Relaxed structures from a DFT study of the aqueous equilibrium [VO(C2H5NO2)(OH)2(H2O)2]⁺ ⇌ [VO2(C2H4NO2)(H2O)] + 2 H2O + H⁺; ligand, in any protonation state: glycinate

They can include metastable forms and fragments. Learned potentials proposed many of the starting structures.

A dissolved species (2 C, 9 H, 1 N, 6 O and 1 V atoms, charge +1, singlet), relaxed in B3LYP-D4 in a continuum of water:
19
pbc="F F F"
V 1.354 1.598 -0.423
N -1.689 -2.539 1.573
C -0.616 -1.536 1.777
C -0.428 -0.673 0.545
O -1.106 -0.874 -0.474
O 0.465 0.236 0.683
H -2.599 -2.093 1.388
H -1.486 -3.16 0.777
H -0.88 -0.905 2.636
H 0.321 -2.063 2.004
O 2.838 0.986 -0.409
O 1.256 2.823 0.61
O 1.832 2.864 -2.018
O -0.153 1.146 -1.754
H -1.798 -3.13 2.409
H 1.125 3.465 -2.313
H 2.173 2.432 -2.821
H 0.036 1.111 -2.706
H -0.645 0.312 -1.484

A dissolved species (2 C, 11 H, 1 N, 7 O and 1 V atoms, charge +1, singlet), relaxed in B3LYP-D4 in a continuum of water:
22
pbc="F F F"
V 1.217 1.37 0.024
N -1.894 -1.985 -0.135
C -1.471 -1.648 -1.519
C -0.446 -0.52 -1.561
O -0.123 -0.052 -0.402
O -0.012 -0.152 -2.649
H -2.576 -2.757 -0.138
H -2.333 -1.183 0.337
H -2.361 -1.355 -2.092
H -1.038 -2.547 -1.977
O 0.827 2.436 -1.059
O -0.532 1.83 1.278
O 1.531 -0.233 1.713
O 2.081 2.339 1.281
O 2.546 0.477 -0.768
H -1.095 -2.277 0.445
H -0.31 1.963 2.214
H -1.188 1.113 1.255
H 0.839 -0.914 1.708
H 1.523 0.134 2.611
H 2.101 3.3 1.14
H 2.714 0.662 -1.708

A dissolved species (2 C, 7 H, 1 N, 5 O and 1 V atoms, charge +1, singlet), relaxed in B3LYP-D4 in a continuum of water:
16
pbc="F F F"
V 0.631 -2.018 0.61
N -0.819 2.327 -0.626
C -1.087 1.545 0.603
C -0.413 0.204 0.561
O -0.552 -0.611 1.525
O 0.308 -0.168 -0.408
H -1.176 1.856 -1.471
H 0.188 2.494 -0.767
H -0.719 2.106 1.474
H -2.171 1.404 0.712
O -0.386 -3.25 0.544
O 1.784 -2.456 -0.993
O 1.713 -2.269 1.761
H -1.279 3.248 -0.573
H 1.356 -2.446 -1.868
H 2.622 -1.966 -1.084

A dissolved species (2 C, 9 H, 1 N, 6 O and 1 V atoms, charge +1, singlet), relaxed in B3LYP-D4 in a continuum of water:
19
pbc="F F F"
V -0.194 0.577 -2.061
N 0.574 0.341 2.411
C 0.379 -1.057 1.952
C 0.07 -1.141 0.469
O -0.12 -2.258 -0.033
O 0.03 -0.025 -0.164
H -0.272 0.911 2.271
H 1.343 0.806 1.908
H -0.448 -1.501 2.522
H 1.295 -1.625 2.163
O 1.125 0.713 -2.958
O 0 2.39 -1.043
O -1.466 1.104 -2.891
O -0.589 -1.394 -2.413
H 0.8 0.364 3.415
H -0.735 3.019 -1.147
H 0.15 2.288 -0.086
H -0.458 -1.935 -1.57
H -1.484 -1.577 -2.745

A dissolved species (2 C, 9 H, 1 N, 6 O and 1 V atoms, charge +1, singlet), relaxed in B3LYP-D4 in a continuum of water:
19
pbc="F F F"
V 0.55 -0.64 -0.744
N -1.172 0.447 -0.052
C -1.85 -0.26 1.046
C -0.881 -1.256 1.655
O -1.082 -1.853 2.696
O 0.208 -1.432 0.928
H -1.805 0.602 -0.841
H -0.84 1.365 0.254
H -2.216 0.428 1.82
H -2.706 -0.829 0.654
O 2.225 -1.199 -0.904
O -0.232 -1.56 -1.742
O 0.65 0.904 -2.063
O 1.48 1.083 0.519
H 2.916 -0.81 -0.338
H 0.794 1.817 -1.755
H -0.001 0.936 -2.785
H 2.328 1.443 0.213
H 1.633 0.814 1.44

A dissolved species (2 C, 7 H, 1 N, 5 O and 1 V atoms, charge +1, singlet), relaxed in B3LYP-D4 in a continuum of water:
16
pbc="F F F"
V -0.895 0.222 0.538
N -0.034 -1.134 -0.802
C 0.929 -0.484 -1.706
C 1.423 0.782 -1.03
O 0.669 1.117 0.01
O 2.377 1.434 -1.396
H -0.783 -1.608 -1.319
H 0.43 -1.851 -0.233
H 1.772 -1.145 -1.951
H 0.424 -0.19 -2.639
O -1.456 -1.099 1.534
O -2.101 0.693 -0.333
O -0.805 1.54 2.078
H -0.841 -1.613 2.095
H -1.111 1.259 2.959
H 0.001 2.075 2.195

A dissolved species (2 C, 9 H, 1 N, 6 O and 1 V atoms, charge +1, singlet), relaxed in B3LYP-D4 in a continuum of water:
19
pbc="F F F"
V 0.556 -0.585 -0.716
N -1.254 0.374 -0.066
C -1.898 -0.367 1.027
C -0.88 -1.304 1.651
O -1.059 -1.914 2.688
O 0.229 -1.413 0.94
H -1.879 0.475 -0.87
H -0.987 1.316 0.232
H -2.311 0.3 1.796
H -2.716 -0.987 0.631
O 2.275 -0.985 -0.868
O -0.132 -1.552 -1.738
O 0.53 1.007 -2.001
O 1.315 1.159 0.628
H 2.919 -0.517 -0.304
H 0.44 0.785 -2.945
H 1.226 1.684 -1.931
H 2.086 1.665 0.324
H 1.541 0.86 1.524

A dissolved species (2 C, 9 H, 1 N, 6 O and 1 V atoms, charge +1, singlet), relaxed in B3LYP-D4 in a continuum of water:
19
pbc="F F F"
V -0.275 0.38 -0.945
N 1.447 -0.527 -0.176
C 1.983 0.187 0.996
C 0.873 1.031 1.602
O -0.172 1.136 0.813
O 0.955 1.571 2.691
H 1.169 -1.481 0.076
H 2.145 -0.605 -0.921
H 2.785 0.87 0.678
H 2.389 -0.506 1.744
O -0.464 -0.903 -2.14
O 0.442 1.491 -1.784
O -2.19 1.119 -0.984
O -1.286 -1.266 0.422
H -0.752 -1.802 -1.895
H -2.855 0.544 -1.404
H -2.565 1.399 -0.129
H -2.068 -1.722 0.07
H -1.562 -0.916 1.284

A dissolved species (2 C, 9 H, 1 N, 6 O and 1 V atoms, charge +1, singlet), relaxed in B3LYP-D4 in a continuum of water:
19
pbc="F F F"
V -0.803 0.295 2.227
N 1.228 -0.75 -2.814
C 0.105 -0.257 -1.981
C 0.456 -0.288 -0.507
O -0.484 0.127 0.262
O 1.568 -0.687 -0.133
H 2.079 -0.185 -2.684
H 0.982 -0.715 -3.814
H -0.776 -0.886 -2.165
H -0.131 0.773 -2.281
O 1.165 -0.245 2.38
O -1.439 -0.952 3.004
O -0.66 1.541 3.232
O -2.587 1.023 1.417
H 1.473 -1.725 -2.59
H 1.538 -0.473 1.473
H 1.742 0.43 2.776
H -2.888 1.884 1.753
H -2.568 1.09 0.446

A dissolved species (2 C, 11 H, 1 N, 7 O and 1 V atoms, charge +1, singlet), relaxed in B3LYP-D4 in a continuum of water:
22
pbc="F F F"
V 1.259 0.998 -0.828
N -1.398 -0.502 2.531
C -2.241 -0.523 1.31
C -1.466 -0.117 0.067
O -0.219 0.11 0.241
O -2.08 -0.048 -1.009
H -1.944 -0.787 3.356
H -0.595 -1.142 2.452
H -3.084 0.165 1.455
H -2.635 -1.54 1.176
O 2.275 0.981 0.65
O 2.499 1.198 -2.12
O 0.614 2.43 -0.846
O 0.101 0.141 -2.406
O 1.999 -1.23 -0.904
H 2.201 1.743 1.25
H 2.995 0.379 -2.297
H -1.019 0.437 2.718
H -0.854 0.088 -2.115
H 0.135 0.664 -3.222
H 2.048 -1.649 -0.031
H 1.409 -1.796 -1.427

A dissolved species (2 C, 7 H, 1 N, 5 O and 1 V atoms, charge +1, singlet), relaxed in B3LYP-D4 in a continuum of water:
16
pbc="F F F"
V -0.964 0.488 -1.83
N 0.83 -0.037 2.504
C 1.399 -0.49 1.214
C 0.511 -0.135 0.058
O 0.829 -0.427 -1.126
O -0.593 0.474 0.216
H -0.093 -0.457 2.69
H 0.717 0.987 2.54
H 1.534 -1.581 1.243
H 2.382 -0.021 1.069
O -2.628 0.982 -1.462
O -1.132 -0.81 -3.01
O -0.334 1.753 -2.499
H -0.717 -0.752 -3.889
H -3.189 0.331 -0.999
H 1.45 -0.305 3.282

A dissolved species (2 C, 9 H, 1 N, 6 O and 1 V atoms, charge +1, singlet), relaxed in B3LYP-D4 in a continuum of water:
19
pbc="F F F"
V -1.604 -1.355 0.192
N 1.247 2.162 0.307
C 1.991 1.059 -0.349
C 1.16 -0.205 -0.469
O -0.037 -0.138 -0.007
O 1.671 -1.203 -0.996
H 0.393 2.41 -0.214
H 0.958 1.913 1.264
H 2.294 1.389 -1.352
H 2.894 0.846 0.239
O -2.331 0.448 0.95
O -2.91 -1.554 -0.721
O -0.456 -2.661 -0.887
O -1.741 -2.231 1.526
H 1.831 3.007 0.368
H -1.774 0.872 1.626
H -3.231 0.412 1.319
H -0.82 -2.898 -1.757
H 0.464 -2.273 -1.038

A dissolved species (2 C, 11 H, 1 N, 7 O and 1 V atoms, charge +1, singlet), relaxed in B3LYP-D4 in a continuum of water:
22
pbc="F F F"
V 0.752 -1.108 1.274
N -0.832 1.747 -1.918
C 0.544 1.33 -2.293
C 1.162 0.374 -1.28
O 0.398 0.099 -0.275
O 2.296 -0.053 -1.479
H -1.469 0.941 -1.852
H -0.851 2.224 -1.006
H 0.503 0.842 -3.276
H 1.169 2.229 -2.372
O 2.255 -0.768 1.572
O -0.033 0.718 2.143
O 0.155 -1.822 2.826
O 0.958 -2.544 0.223
O -1.532 -1.455 0.773
H -1.22 2.395 -2.618
H -0.422 1.309 1.476
H -0.72 0.566 2.813
H 0.799 -1.841 3.554
H 0.104 -2.914 -0.064
H -1.913 -0.749 0.226
H -2.104 -1.517 1.554

A dissolved species (2 C, 7 H, 1 N, 5 O and 1 V atoms, charge +1, singlet), relaxed in B3LYP-D4 in a continuum of water:
16
pbc="F F F"
V -0.951 -1.988 -1.263
N 0.854 2.175 1.483
C -0.298 1.279 1.229
C 0.053 0.225 0.202
O 1.143 0.149 -0.333
O -0.958 -0.592 -0.037
H 0.61 2.887 2.186
H 1.673 1.659 1.836
H -1.145 1.878 0.87
H -0.587 0.795 2.172
O -0.771 -1.362 -2.892
O -2.353 -2.689 -1.17
O 0.269 -3.169 -0.823
H 1.151 2.672 0.629
H 0.105 -1.005 -3.142
H 1.206 -2.913 -0.948

A dissolved species (2 C, 9 H, 1 N, 6 O and 1 V atoms, charge +1, singlet), relaxed in B3LYP-D4 in a continuum of water:
19
pbc="F F F"
V 0.485 1.255 -1.66
N -1.608 -2.195 2.091
C -1.786 -1.41 0.847
C -0.55 -0.591 0.53
O -0.653 0.104 -0.543
O 0.437 -0.623 1.28
H -0.831 -2.867 2.013
H -1.407 -1.59 2.901
H -1.997 -2.101 0.02
H -2.648 -0.74 0.972
O 1.707 1.223 0.003
O -0.603 2.396 -1.963
O 2.051 2.491 -2.287
O 0.644 0.296 -2.935
H -2.46 -2.731 2.308
H 2.673 1.218 -0.099
H 1.439 0.494 0.641
H 2.927 2.074 -2.363
H 2.181 3.297 -1.756

A dissolved species with 12 outer waters (2 C, 35 H, 1 N, 19 O and 1 V atoms, charge +1, singlet), relaxed in B3LYP-D4 in a continuum of water:
58
pbc="F F F"
V 1.915 0.425 0.008
N -1.842 -2.121 -0.407
C -1.136 -2.147 -1.704
C 0.15 -1.331 -1.682
O 0.381 -0.725 -0.579
O 0.863 -1.312 -2.695
H -2.724 -2.674 -0.46
H -2.074 -1.139 -0.143
H -1.796 -1.744 -2.484
H -0.892 -3.186 -1.963
O 2.026 1.317 -1.28
O 0.212 1.451 0.779
O 1.571 -0.888 1.892
O 2.83 1.39 1.216
O 3.083 -0.917 -0.37
H -1.235 -2.529 0.336
H 0.153 1.535 1.775
H -0.685 1.118 0.474
H 0.995 -1.682 1.768
H 1.194 -0.398 2.638
H 3.042 2.331 0.941
H 3.484 -0.876 -1.254
O -4.196 2.099 1.226
H -4.892 1.538 1.604
H -3.842 2.589 1.985
O 2.661 1.487 3.934
H 2.931 0.643 4.326
H 2.808 1.379 2.962
O 0.546 3.98 -0.242
H -0.031 4.613 0.212
H 0.358 3.103 0.175
O 1.792 -3.935 -3.04
H 1.067 -4.53 -3.285
H 1.411 -3.033 -3.107
O 0.163 -3.174 1.317
H 0.072 -3.875 1.979
H 0.894 -3.464 0.703
O 3.219 3.902 0.413
H 3.424 4.498 1.15
H 2.276 4.087 0.182
O -0.174 3.399 -2.843
H -0.563 4.186 -3.254
H 0.072 3.68 -1.929
O -1.931 1.31 -2.664
H -1.321 2.087 -2.75
H -2.746 1.578 -3.114
O 2.269 -3.621 -0.289
H 2.082 -3.815 -1.235
H 2.587 -2.691 -0.288
O 0.002 1.771 3.415
H 0.925 1.649 3.755
H -0.525 1.078 3.841
O -2.192 0.678 -0.041
H -2.181 0.95 -0.995
H -2.924 1.177 0.39
O -4.229 -3.662 -0.688
H -5.04 -3.151 -0.537
H -4.293 -4.407 -0.07

A dissolved species with 12 outer waters (2 C, 35 H, 1 N, 19 O and 1 V atoms, charge +1, singlet), relaxed in B3LYP-D4 in a continuum of water:
58
pbc="F F F"
V 1.327 1.38 -0.872
N -1.165 -2.458 -1.038
C -0.522 -2.277 -2.357
C 0.412 -1.075 -2.377
O 0.39 -0.363 -1.316
O 1.112 -0.863 -3.381
H -1.791 -3.292 -1.048
H -1.73 -1.627 -0.774
H -1.298 -2.133 -3.123
H 0.044 -3.184 -2.609
O 0.448 2.283 -1.851
O -0.284 1.333 0.557
O 2.165 -0.132 0.698
O 2.144 2.515 0.192
O 2.682 0.837 -1.91
H -0.442 -2.587 -0.294
H -0.021 1.007 1.459
H -1.05 0.769 0.243
H 1.67 -0.995 0.674
H 1.986 0.203 1.6
H 1.917 3.499 0.132
H 2.36 0.323 -2.69
O 0.915 -2.554 0.867
H 0.661 -2.548 1.815
H 1.712 -3.133 0.782
O -2.443 0.066 -0.395
H -2.406 0.481 -1.291
H -3.166 0.54 0.081
O -2.871 -4.747 -1.177
H -3.761 -4.572 -0.831
H -2.551 -5.495 -0.648
O 4.57 -1.423 0.206
H 3.796 -0.851 0.417
H 5.221 -1.235 0.898
O 0.111 -2.13 3.517
H 0.647 -2.512 4.231
H -0.804 -2.373 3.733
O -0.896 4.75 -1.218
H -1.394 4.4 -0.445
H -0.555 3.942 -1.646
O -2.034 1.235 -2.849
H -2.63 1.963 -3.079
H -1.187 1.667 -2.623
O 0.655 0.512 2.943
H 0.41 -0.392 3.251
H 0.588 1.095 3.714
O 1.55 5.067 -0.014
H 0.647 5.069 -0.425
H 1.439 5.484 0.854
O -4.205 1.744 0.913
H -3.498 2.421 1.037
H -4.466 1.482 1.809
O 3.279 -3.857 0.409
H 3.83 -3.036 0.366
H 3.655 -4.377 1.135
O -2.016 3.463 0.995
H -1.322 2.767 0.925
H -1.837 3.923 1.83

A dissolved species with 12 outer waters (2 C, 33 H, 1 N, 18 O and 1 V atoms, charge +1, singlet), relaxed in B3LYP-D4 in a continuum of water:
55
pbc="F F F"
V -2.396 -0.039 0.393
N 1.595 0.228 2.234
C 0.994 -0.952 2.893
C -0.41 -1.224 2.379
O -0.985 -2.275 2.677
O -0.898 -0.29 1.638
H 1.031 1.097 2.4
H 1.644 0.075 1.195
H 0.95 -0.782 3.979
H 1.623 -1.832 2.705
O -2.315 0.152 -1.222
O -1.953 1.893 0.81
O -3.917 -0.055 0.888
O -2.234 -2.078 0.236
H 2.546 0.39 2.582
H -1.667 2.464 0.041
H -1.267 2.06 1.529
H -2.078 -2.451 1.132
H -1.395 -2.321 -0.288
O -2.954 -1.471 -3.375
H -2.813 -0.842 -2.632
H -3.286 -0.925 -4.104
O 1.836 -4.177 0.096
H 2.21 -4.889 -0.444
H 2.553 -3.5 0.168
O -0.764 3.276 5.039
H -0.006 3.399 5.633
H -1.243 4.118 5.08
O -0.908 3.428 -1.105
H -1.471 3.954 -1.694
H -0.48 2.735 -1.672
O -0.022 2.519 2.504
H 0.338 3.294 2.005
H -0.274 2.84 3.403
O 3.634 -2.084 0.32
H 3.078 -1.374 -0.072
H 4.414 -2.141 -0.253
O 1.613 -0.388 -0.496
H 1.237 0.309 -1.082
H 1 -1.15 -0.638
O 0.114 1.201 -2.192
H 0.341 0.859 -3.092
H -0.705 0.723 -1.934
O 0.761 4.523 0.818
H 0.224 4.204 0.056
H 1.681 4.476 0.516
O -0.024 -2.541 -1.015
H 0.586 -3.253 -0.698
H -0.092 -2.602 -1.999
O -0.418 -2.362 -3.718
H -1.374 -2.089 -3.675
H -0.392 -3.149 -4.283
O 0.703 0.007 -4.59
H 1.658 -0.096 -4.722
H 0.376 -0.894 -4.351

A dissolved species with 12 outer waters (2 C, 33 H, 1 N, 18 O and 1 V atoms, charge +1, singlet), relaxed in B3LYP-D4 in a continuum of water:
55
pbc="F F F"
V 0.42 -0.592 -1.953
N -1.264 -0.099 2.379
C -0.47 -1.339 2.255
C 0.307 -1.428 0.951
O 1.246 -2.239 0.896
O -0.091 -0.674 -0.003
H -1.914 0.038 1.566
H -0.623 0.723 2.476
H -1.148 -2.204 2.292
H 0.226 -1.408 3.099
O 1.952 -0.909 -2.296
O 0.57 1.37 -1.488
O -0.398 -0.216 -3.306
O -0.325 -2.464 -1.969
H -1.841 -0.133 3.227
H -0.335 1.78 -1.407
H 1.118 1.659 -0.688
H 0.197 -3.203 -1.544
H -1.282 -2.47 -1.628
O -2.832 0.922 -3.624
H -2.905 1.395 -4.467
H -1.939 0.496 -3.631
O 2.872 4.743 0.055
H 3.641 5.006 0.585
H 2.197 5.409 0.258
O 2.686 0.269 4.015
H 2.368 -0.329 4.708
H 3.055 -0.326 3.308
O -1.995 2.163 -1.341
H -2.382 1.897 -2.212
H -2.252 3.087 -1.198
O 0.789 1.757 2.834
H 0.618 2.542 3.377
H 1.46 1.216 3.337
O 3.845 0.202 -0.256
H 3.321 -0.272 -0.928
H 3.252 0.938 0.028
O -4.2 -1.489 -3.397
H -3.82 -0.588 -3.523
H -5.141 -1.343 -3.214
O 3.644 -1.334 2.033
H 3.81 -0.779 1.231
H 2.831 -1.819 1.786
O -3.045 0.174 0.236
H -3.959 0.391 0.475
H -2.724 0.933 -0.31
O -2.789 -2.255 -1.153
H -3.325 -2.053 -1.959
H -2.846 -1.427 -0.623
O 1.236 -4.301 -0.877
H 1.381 -3.684 -0.125
H 0.786 -5.07 -0.494
O 2.061 2.158 0.478
H 2.343 3.099 0.375
H 1.61 2.08 1.356

A dissolved species (2 C, 6 H, 1 N, 5 O and 1 V atoms, singlet), relaxed in B3LYP-D4 in a continuum of water:
15
pbc="F F F"
V 1.969 1.799 -0.182
N -2.27 -1.493 0.474
C -0.86 -1.34 0.038
C -0.393 0.094 0.205
O -1.137 0.971 0.626
O 0.848 0.257 -0.147
H -2.585 -2.466 0.354
H -2.392 -1.246 1.466
H -0.784 -1.637 -1.017
H -0.231 -2.012 0.638
O 1.271 2.923 -1.112
O 3.578 1.285 -0.826
O 2.144 2.357 1.329
H -2.905 -0.891 -0.07
H 3.747 1.399 -1.776

A dissolved species (2 C, 6 H, 1 N, 5 O and 1 V atoms, singlet), relaxed in B3LYP-D4 in a continuum of water:
15
pbc="F F F"
V 0.271 -0.026 1.155
N 1.212 -0.457 -0.698
C 0.232 -0.536 -1.794
C -0.96 0.339 -1.438
O -1.015 0.655 -0.173
O -1.796 0.683 -2.266
H 1.879 0.301 -0.872
H 1.761 -1.317 -0.624
H -0.131 -1.571 -1.886
H 0.662 -0.232 -2.758
O 0.294 -1.538 1.708
O -1.249 0.659 2.395
O 1.51 0.817 1.748
H -1.633 1.522 2.16
H -1.036 0.702 3.344

A dissolved species (2 C, 8 H, 1 N, 6 O and 1 V atoms, singlet), relaxed in B3LYP-D4 in a continuum of water:
18
pbc="F F F"
V -0.519 1.011 -0.265
N 0.054 -0.622 -1.468
C 1.402 -1.121 -1.146
C 1.71 -0.836 0.32
O 0.93 0.028 0.87
O 2.66 -1.389 0.887
H -0.019 -0.366 -2.456
H -0.647 -1.351 -1.304
H 2.143 -0.576 -1.751
H 1.505 -2.194 -1.361
O -1.971 1.142 -0.979
O -1.639 -0.639 1.01
O 0.431 2.118 -0.94
O -0.863 2.092 1.477
H -2.579 -0.493 1.198
H -1.238 -0.918 1.847
H -0.075 2.515 1.86
H -1.285 1.597 2.201

A dissolved species (2 C, 6 H, 1 N, 5 O and 1 V atoms, singlet), relaxed in B3LYP-D4 in a continuum of water:
15
pbc="F F F"
V -1.4 0.721 -2.215
N 1.401 -0.946 2.06
C 1.435 -0.206 0.775
C 0.061 -0.17 0.131
O 0.06 0.469 -1.004
O -0.913 -0.693 0.657
H 0.747 -0.517 2.731
H 2.333 -0.959 2.498
H 1.783 0.819 0.968
H 2.151 -0.698 0.103
O -0.762 1.316 -3.581
O -2.558 1.918 -1.519
O -2.113 -0.703 -2.495
H -3.331 1.574 -1.039
H 1.106 -1.924 1.93

A dissolved species with 12 outer waters (2 C, 30 H, 1 N, 17 O and 1 V atoms, singlet), relaxed in B3LYP-D4 in a continuum of water:
51
pbc="F F F"
V -0.352 0.849 -2.713
N 3.171 0.065 1.171
C 3.041 0.255 -0.289
C 1.59 0.209 -0.717
O 1.385 0.662 -1.913
O 0.704 -0.232 0.017
H 2.725 0.875 1.682
H 4.161 0.016 1.443
H 3.485 1.221 -0.563
H 3.586 -0.542 -0.816
O -0.114 1.587 -4.143
O -1.335 1.851 -1.633
O -1.008 -0.625 -2.932
H -2.017 1.405 -1.023
H 2.719 -0.804 1.484
O -0.328 -2.482 3.426
H -0.112 -1.524 3.356
H 0.449 -2.888 3.839
O 0.03 0.16 2.72
H 0.648 0.897 2.913
H 0.23 -0.04 1.782
O 1.83 2.219 2.261
H 2.294 2.954 2.689
H 1.249 2.623 1.559
O 0.146 3.285 0.43
H -0.225 2.749 -0.3
H -0.642 3.534 0.972
O -2.083 3.831 1.967
H -1.882 4.327 2.774
H -2.277 2.911 2.27
O -0.641 0.197 -6.501
H -0.544 0.841 -7.217
H -0.445 0.706 -5.683
O -3.116 0.684 -0.118
H -2.965 -0.275 -0.305
H -2.915 0.808 0.839
O -2.532 -1.893 -0.915
H -1.995 -1.534 -1.653
H -1.865 -2.256 -0.29
O -2.47 1.176 2.523
H -1.571 0.78 2.672
H -3.037 0.841 3.233
O 0.418 -4.627 -1.125
H 1.247 -5.038 -0.836
H 0.161 -4.021 -0.387
O 0.916 -2.776 -3.178
H 0.241 -2.079 -3.078
H 0.729 -3.421 -2.458
O -0.395 -2.751 0.672
H 0.1 -1.944 0.433
H -0.389 -2.764 1.66

A dissolved species with 12 outer waters (2 C, 30 H, 1 N, 17 O and 1 V atoms, singlet), relaxed in B3LYP-D4 in a continuum of water:
51
pbc="F F F"
V -1.174 1.119 -2.386
N 2.527 1.06 1.253
C 2.289 1.564 -0.11
C 0.843 1.36 -0.502
O 0.562 1.638 -1.745
O 0.002 0.963 0.3
H 1.927 1.552 1.955
H 3.531 1.162 1.523
H 2.528 2.637 -0.161
H 2.94 1.035 -0.82
O -1.223 1.524 -3.954
O -2.437 1.983 -1.513
O -1.293 -0.51 -2.192
H -2.795 1.597 -0.649
H 2.317 0.038 1.292
O -2.511 -2.644 -3.437
H -2.026 -1.876 -3.052
H -1.823 -3.207 -3.823
O 1.136 -1.862 -1.552
H 0.293 -1.4 -1.746
H 0.994 -2.772 -1.853
O -2.363 4.005 -4.681
H -2.032 4.194 -5.572
H -1.951 3.147 -4.444
O 4.661 -1.869 1.738
H 3.694 -1.899 1.546
H 4.78 -2.407 2.535
O 5.273 0.805 1.909
H 5.517 1.043 2.816
H 5.139 -0.176 1.924
O -1.747 1.296 3.039
H -1.434 0.369 2.919
H -2.218 1.307 3.886
O 1.988 -1.764 1.06
H 1.688 -1.818 0.118
H 1.161 -1.78 1.582
O 0.806 2.475 3.029
H 1.094 2.565 3.95
H -0.102 2.095 3.08
O -2.442 -1.595 0.131
H -1.986 -1.232 -0.66
H -2.954 -2.363 -0.216
O -0.576 -1.034 2.097
H -1.263 -1.427 1.511
H -0.219 -0.316 1.534
O -3.405 0.934 0.725
H -3.188 -0.018 0.58
H -2.883 1.18 1.519
O -3.685 -3.689 -1.175
H -3.313 -3.381 -2.039
H -4.646 -3.608 -1.27

A dissolved species with 12 outer waters (2 C, 30 H, 1 N, 17 O and 1 V atoms, singlet), relaxed in B3LYP-D4 in a continuum of water:
51
pbc="F F F"
V 1.97 -0.162 -0.292
N 1.91 -1.672 -1.768
C 1.569 -1.121 -3.087
C 0.628 0.045 -2.856
O 0.609 0.466 -1.626
O -0.047 0.549 -3.754
H 2.781 -2.207 -1.791
H 1.155 -2.303 -1.46
H 1.103 -1.867 -3.746
H 2.476 -0.738 -3.579
O 2.026 -1.264 0.908
O 1.102 1.271 0.779
O 3.442 0.4 -0.589
H 0.552 1.987 0.324
H 0.616 0.984 1.623
O -0.289 3.201 -0.308
H -0.781 2.984 -1.146
H -0.961 3.531 0.308
O -2.131 -0.843 2.013
H -3.053 -0.943 2.294
H -2.154 -0.601 1.05
O -0.153 -2.834 1.701
H -0.866 -2.198 1.928
H 0.627 -2.27 1.51
O -3.899 1.181 -1.924
H -4.395 0.772 -2.651
H -4.571 1.603 -1.365
O -1.582 2.637 -2.64
H -2.429 2.194 -2.419
H -1.045 1.933 -3.069
O 0.426 3.005 4.199
H 1.319 2.874 3.796
H 0.082 3.813 3.789
O 2.447 -0.423 3.605
H 1.496 -0.183 3.563
H 2.591 -0.823 2.725
O -0.782 -2.851 -1.008
H -1.274 -2.002 -1.02
H -0.566 -2.986 -0.055
O -0.065 0.587 2.987
H -0.94 0.176 2.791
H -0.189 1.438 3.466
O -1.937 -0.305 -0.637
H -1.116 0.164 -0.882
H -2.663 0.177 -1.092
O -0.133 -4.33 -3.236
H -0.393 -3.833 -2.427
H -0.678 -5.13 -3.22
O 2.845 2.308 2.962
H 2.468 2.238 2.066
H 2.853 1.37 3.261

A dissolved species with 12 outer waters (2 C, 30 H, 1 N, 17 O and 1 V atoms, singlet), relaxed in B3LYP-D4 in a continuum of water:
51
pbc="F F F"
V 0.405 -1.265 -0.057
N 0.991 -1.643 -2.054
C 0.018 -2.502 -2.739
C -1.349 -2.173 -2.168
O -1.3 -1.611 -0.996
O -2.401 -2.425 -2.756
H 1.031 -0.734 -2.549
H 1.933 -2.051 -2.052
H 0.229 -3.561 -2.523
H 0.027 -2.358 -3.829
O 1.367 -2.394 0.564
O -0.872 -1.128 1.478
O 1.136 0.197 0.007
H -1.474 -0.314 1.436
H -0.416 -1.104 2.376
O 0.612 0.661 -3.743
H -0.297 0.964 -3.49
H 1.175 1.438 -3.614
O 0.371 -0.892 3.783
H 0.791 -0.037 3.514
H 1.102 -1.524 3.868
O -1.31 2.238 3.605
H -0.38 2.082 3.318
H -1.413 3.201 3.625
O -2.306 1.054 1.349
H -1.792 1.559 0.672
H -2.094 1.509 2.203
O 3.887 0.263 0.565
H 4.102 -0.611 0.925
H 2.928 0.213 0.353
O -3.987 -0.084 -2.441
H -4.241 0.03 -1.494
H -3.57 -0.968 -2.488
O -4.693 0.332 0.209
H -4.973 -0.494 0.632
H -3.87 0.596 0.688
O 3.719 -2.79 -1.071
H 4.209 -1.954 -1.025
H 3.082 -2.731 -0.334
O 3.832 2.073 2.644
H 4.327 1.715 3.397
H 3.963 1.417 1.914
O -0.679 2.255 -0.487
H 0.071 1.63 -0.368
H -0.328 3.138 -0.298
O -1.832 1.593 -2.928
H -1.507 1.879 -2.046
H -2.593 0.989 -2.746
O 1.161 1.459 2.662
H 1.105 1.115 1.749
H 2.101 1.749 2.762

A dissolved species with 12 outer waters (2 C, 32 H, 1 N, 18 O and 1 V atoms, singlet), relaxed in B3LYP-D4 in a continuum of water:
54
pbc="F F F"
V 1.37 1.133 0.265
N 1.804 -0.325 -1.182
C 3.031 -1.081 -0.895
C 3.284 -1.049 0.602
O 2.667 -0.118 1.228
O 4.049 -1.858 1.156
H 1.814 0.084 -2.132
H 0.995 -0.95 -1.146
H 3.888 -0.591 -1.382
H 2.973 -2.116 -1.258
O -0.095 1.467 -0.395
O 0.049 -1.109 1.022
O 2.365 2.286 -0.224
O 0.969 1.61 2.174
H -0.926 -1.072 0.881
H 0.193 -1.075 1.991
H 0.97 0.828 2.798
H 0.116 2.125 2.341
O -2.638 -0.992 0.387
H -2.784 -0.035 0.598
H -3.278 -1.485 0.923
O 3.245 -1.933 3.821
H 3.601 -1.928 2.899
H 3.147 -2.871 4.046
O -3.296 -0.254 -2.295
H -3.802 0.553 -2.058
H -3.075 -0.651 -1.425
O 0.874 -0.616 3.638
H 0.403 -0.648 4.484
H 1.729 -1.107 3.767
O 1.425 0.733 -3.895
H 0.472 0.878 -3.68
H 1.432 0.002 -4.531
O -2.615 3.578 -3.2
H -2.903 3.67 -4.121
H -2.007 2.795 -3.195
O 0.639 -3.533 -0.11
H -0.108 -4.111 0.107
H 0.439 -2.676 0.344
O -2.626 1.71 0.598
H -3.267 2.016 -0.086
H -1.757 1.65 0.137
O -4.311 2.272 -1.516
H -3.816 2.844 -2.156
H -5.205 2.64 -1.457
O -1.091 1.316 -2.93
H -1.821 0.663 -2.795
H -0.726 1.441 -2.023
O -1.247 2.951 2.596
H -1.615 2.764 3.473
H -1.899 2.582 1.951
O 3.134 -4.517 0.649
H 2.231 -4.22 0.394
H 3.602 -3.675 0.814
